Relaxed structures from a DFT study of the etch step (*N)3Si(NH2) + HF(g) + H2O(g) → (*N)2SiF(NH2) + *NH + H2O(g) (HF breaking the Si-N back bond, with H2O as the proton's relay) on amorphous Si3N4 with 4.3 NH2 and 4.3 NH per nm²

They can include metastable forms, forms that only their symmetry keeps from distorting, and reference structures, such as a clean host or a free molecule. Many lattices were held, and may come from another functional. Learned potentials proposed many of the starting structures, and made any amorphous part.

A slab (1 F, 29 H, 46 N and 31 Si atoms), relaxed in r2SCAN+rVV10 with the first 39 atoms held:
107
Lattice="10.7284 0 0 0.5929 10.8538 0 0 0 25" pbc="T T F"
H 2.188 4.547 6
H 5.754 2.33 6.18
H 10.494 4.261 6.169
H 3.997 7.335 6.398
H 6.981 8.052 6.418
H 3.483 2.948 6.589
H 6.258 10.457 6.727
H 5.228 4.859 6.786
Si 1.007 4.577 6.898
H 1.956 8.568 7.009
H 10.335 1.802 7.179
N 3.734 6.919 7.282
Si 5.192 1.868 7.478
N 3.711 2.662 7.536
N 8.811 6.255 7.483
H 2.967 10.382 7.474
N 5.474 0.144 7.553
H 8.732 0.884 7.606
H 11.187 8.916 7.608
N 0.959 6.191 7.706
Si 7.428 7.49 7.714
N 8.138 0.096 7.828
Si 4.791 5.75 7.882
Si 2.231 7.385 7.867
N 10.335 8.554 8.019
N 1.193 3.546 8.275
Si 10.277 6.88 8.401
N 3.258 10.443 8.433
Si 10.619 2.415 8.501
N 6.178 6.616 8.522
Si 6.697 0.455 8.707
N 6.376 2.136 8.839
Si 2.889 3.427 8.774
Si 9.291 9.658 8.783
Si 8.696 4.95 8.914
N 7.897 8.588 8.904
N 9.094 3.269 8.985
N 3.942 4.813 9.137
N 2.371 7.853 9.543
Si 2.258 0.79 9.622
N 0.539 1.141 9.558
Si 3.496 9.258 9.626
Si 7.487 3.028 9.843
N 9.807 5.978 9.778
N 7.281 4.743 9.9
N 3.035 2.278 10.03
N 4.992 8.626 9.997
Si 6.651 8.922 10.045
Si 6.452 6.212 10.218
N 7.112 10.532 10.345
N 9.653 10.525 10.316
Si 3.975 5.106 10.815
N 3.433 10.552 10.802
Si 10.531 0.275 10.904
H 0.245 3.681 10.933
Si 1.994 7.087 11.133
N 7.061 7.6 11.106
N 5.05 6.295 11.253
N 7.734 2.408 11.447
N 2.403 5.384 11.43
Si 10.053 5.735 11.437
N 4.711 3.775 11.537
Si 8.436 10.331 11.514
Si 3.686 2.461 11.627
N 10.291 4.034 11.596
Si 4.725 7.96 11.619
N 0.97 9.693 11.613
N 0.403 7.05 11.735
N 4.749 1.256 12.211
N 3.057 8.029 12.159
N 10.516 1.397 12.252
Si 9.351 2.737 12.256
Si 4.376 10.712 12.263
H 5.11 4.048 12.431
Si 10.66 8.563 12.417
N 8.984 8.86 12.374
Si 6.437 1.742 12.548
N 8.785 6.038 12.543
Si 7.953 7.504 12.55
N 5.269 9.291 12.597
N 2.356 2.797 12.738
Si 2.143 9.409 12.847
N 7.389 0.369 12.905
Si 2.225 4.519 12.957
Si 1.286 1.495 13.246
H 8.603 5.302 13.223
N 2.343 0.037 13.295
H 5.827 9.15 13.434
F 0.897 4.879 13.779
H 7.915 10.675 13.751
N 6.201 2.773 13.896
N 8.99 3.268 13.862
H 3.619 6.088 13.933
N 0.882 8.794 13.874
N 3.496 5.081 13.995
N 7.035 7.628 14.024
H 6.822 3.545 14.091
H 5.263 2.934 14.231
H 6.377 6.874 14.196
H 9.863 3.477 14.344
H 8.487 2.598 14.435
H 1.016 8.058 14.555
N 0.744 1.859 14.839
H 7.619 7.725 14.847
H 3.38 4.834 14.972
H 10.698 1.28 15.143
H 1.474 1.799 15.539

A slab (1 F, 29 H, 46 N and 31 Si atoms), relaxed in r2SCAN+rVV10 with the first 39 atoms held:
107
Lattice="10.7284 0 0 0.5929 10.8538 0 0 0 25" pbc="T T F"
H 2.188 4.547 6
H 5.754 2.33 6.18
H 10.494 4.261 6.169
H 3.997 7.335 6.398
H 6.981 8.052 6.418
H 3.483 2.948 6.589
H 6.258 10.457 6.727
H 5.228 4.859 6.786
Si 1.007 4.577 6.898
H 1.956 8.568 7.009
H 10.335 1.802 7.179
N 3.734 6.919 7.282
Si 5.192 1.868 7.478
N 3.711 2.662 7.536
N 8.811 6.255 7.483
H 2.967 10.382 7.474
N 5.474 0.144 7.553
H 8.732 0.884 7.606
H 11.187 8.916 7.608
N 0.959 6.191 7.706
Si 7.428 7.49 7.714
N 8.138 0.096 7.828
Si 4.791 5.75 7.882
Si 2.231 7.385 7.867
N 10.335 8.554 8.019
N 1.193 3.546 8.275
Si 10.277 6.88 8.401
N 3.258 10.443 8.433
Si 10.619 2.415 8.501
N 6.178 6.616 8.522
Si 6.697 0.455 8.707
N 6.376 2.136 8.839
Si 2.889 3.427 8.774
Si 9.291 9.658 8.783
Si 8.696 4.95 8.914
N 7.897 8.588 8.904
N 9.094 3.269 8.985
N 3.942 4.813 9.137
N 2.371 7.853 9.543
Si 2.257 0.788 9.619
N 0.538 1.142 9.559
Si 3.495 9.256 9.627
Si 7.489 3.028 9.839
N 9.807 5.974 9.779
N 7.281 4.741 9.903
N 3.037 2.271 10.02
N 4.991 8.624 10.002
Si 6.65 8.92 10.046
Si 6.453 6.213 10.218
N 7.111 10.531 10.347
N 9.651 10.53 10.317
Si 3.972 5.113 10.816
N 3.433 10.553 10.801
Si 10.531 0.275 10.905
H 0.263 3.678 10.975
Si 1.993 7.081 11.134
N 7.07 7.597 11.101
N 5.056 6.294 11.261
N 7.732 2.406 11.447
N 2.4 5.38 11.427
Si 10.055 5.734 11.441
N 4.695 3.775 11.526
Si 8.436 10.332 11.515
Si 3.682 2.458 11.615
N 10.284 4.033 11.611
Si 4.715 7.958 11.624
N 0.968 9.693 11.611
N 0.398 7.055 11.727
N 4.75 1.256 12.211
N 3.051 8.032 12.157
N 10.517 1.391 12.258
Si 9.355 2.729 12.261
Si 4.372 10.711 12.262
H 5.249 3.96 12.359
Si 10.658 8.564 12.414
N 8.982 8.863 12.376
Si 6.437 1.736 12.532
Si 7.951 7.506 12.548
N 8.789 6.042 12.551
N 5.269 9.291 12.598
N 2.351 2.797 12.711
Si 2.14 9.408 12.845
N 7.389 0.37 12.915
Si 2.267 4.515 12.979
Si 1.295 1.505 13.246
H 8.579 5.308 13.222
N 2.34 0.036 13.294
H 5.816 9.151 13.442
H 7.882 10.646 13.738
N 6.172 2.88 13.799
F 0.95 4.986 13.755
N 8.996 3.227 13.886
N 0.877 8.797 13.873
H 4.397 4.634 14.049
N 7.031 7.631 14.022
N 3.446 4.963 14.147
H 6.968 3.377 14.18
H 6.328 6.913 14.164
H 9.878 3.504 14.318
H 3.446 5.942 14.406
H 8.657 2.455 14.453
H 5.475 2.645 14.492
H 1.008 8.061 14.554
N 0.783 1.926 14.831
H 7.615 7.658 14.851
H 0.154 1.261 15.265
H 1.542 2.124 15.473

A slab (1 F, 29 H, 46 N and 31 Si atoms), relaxed in r2SCAN+rVV10 with the first 39 atoms held:
107
Lattice="10.7284 0 0 0.5929 10.8538 0 0 0 25" pbc="T T F"
H 2.188 4.547 6
H 5.754 2.33 6.18
H 10.494 4.261 6.169
H 3.997 7.335 6.398
H 6.981 8.052 6.418
H 3.483 2.948 6.589
H 6.258 10.457 6.727
H 5.228 4.859 6.786
Si 1.007 4.577 6.898
H 1.956 8.568 7.009
H 10.335 1.802 7.179
N 3.734 6.919 7.282
Si 5.192 1.868 7.478
N 3.711 2.662 7.536
N 8.811 6.255 7.483
H 2.967 10.382 7.474
N 5.474 0.144 7.553
H 8.732 0.884 7.606
H 11.187 8.916 7.608
N 0.959 6.191 7.706
Si 7.428 7.49 7.714
N 8.138 0.096 7.828
Si 4.791 5.75 7.882
Si 2.231 7.385 7.867
N 10.335 8.554 8.019
N 1.193 3.546 8.275
Si 10.277 6.88 8.401
N 3.258 10.443 8.433
Si 10.619 2.415 8.501
N 6.178 6.616 8.522
Si 6.697 0.455 8.707
N 6.376 2.136 8.839
Si 2.889 3.427 8.774
Si 9.291 9.658 8.783
Si 8.696 4.95 8.914
N 7.897 8.588 8.904
N 9.094 3.269 8.985
N 3.942 4.813 9.137
N 2.371 7.853 9.543
Si 2.258 0.79 9.622
N 0.539 1.142 9.558
Si 3.496 9.258 9.626
Si 7.487 3.028 9.843
N 9.808 5.977 9.777
N 7.281 4.743 9.9
N 3.035 2.278 10.03
N 4.993 8.626 9.998
Si 6.651 8.922 10.046
Si 6.452 6.212 10.218
N 7.112 10.532 10.345
N 9.653 10.526 10.315
Si 3.974 5.106 10.815
N 3.433 10.553 10.802
Si 10.53 0.276 10.904
H 0.246 3.679 10.936
Si 1.994 7.088 11.133
N 7.06 7.6 11.107
N 5.049 6.294 11.253
N 7.733 2.409 11.448
N 2.402 5.384 11.431
Si 10.053 5.734 11.436
N 4.71 3.775 11.538
Si 8.436 10.332 11.513
Si 3.684 2.462 11.627
N 10.29 4.034 11.597
Si 4.726 7.959 11.62
N 0.969 9.693 11.614
N 0.402 7.05 11.733
N 4.748 1.256 12.211
N 3.057 8.029 12.159
N 10.514 1.398 12.252
Si 9.349 2.738 12.257
Si 4.375 10.712 12.263
H 5.105 4.049 12.433
Si 10.659 8.563 12.416
N 8.984 8.862 12.373
Si 6.435 1.742 12.548
N 8.784 6.037 12.541
Si 7.954 7.505 12.551
N 5.27 9.292 12.597
N 2.354 2.796 12.737
Si 2.142 9.408 12.848
N 7.389 0.37 12.905
Si 2.225 4.519 12.958
Si 1.284 1.495 13.246
H 8.61 5.307 13.228
N 2.341 0.037 13.295
H 5.818 9.144 13.438
F 0.897 4.882 13.779
H 7.916 10.677 13.751
N 6.198 2.77 13.899
N 8.988 3.27 13.864
H 3.638 6.08 13.927
N 0.881 8.794 13.874
N 3.498 5.075 13.996
N 7.047 7.63 14.03
H 6.817 3.543 14.094
H 5.259 2.933 14.229
H 6.449 6.839 14.247
H 9.862 3.473 14.346
H 8.482 2.602 14.436
H 1.014 8.053 14.551
N 0.742 1.858 14.839
H 7.628 7.815 14.84
H 3.378 4.836 14.974
H 10.69 1.286 15.139
H 1.47 1.789 15.54
